Relaxed crystal structures

ScMg2Sn (P4/mmm), relaxed in r2SCAN:
{"group": "P4/mmm", "cell": {"a": 4.357, "c": 4.566}, "sites": [["Sc", "1a", 0, 0, 0], ["Mg", "2e", 0, 0.5, 0.5], ["Sn", "1c", 0.5, 0.5, 0]]}

ScHf2Sb (P42/mmc), relaxed in PBEsol:
{"group": "P4_2/mmc", "cell": {"a": 5.519, "c": 5.529}, "sites": [["Sc", "2e", 0, 0, 0.25], ["Hf", "4k", 0.253, 0.5, 0.5], ["Sb", "2c", 0, 0.5, 0]]}

ScNbRu2 (Fm-3m), relaxed in r2SCAN:
{"group": "Fm-3m", "cell": {"a": 6.337}, "sites": [["Sc", "4a", 0, 0, 0], ["Nb", "4b", 0.5, 0.5, 0.5], ["Ru", "8c", 0.25, 0.25, 0.25]]}
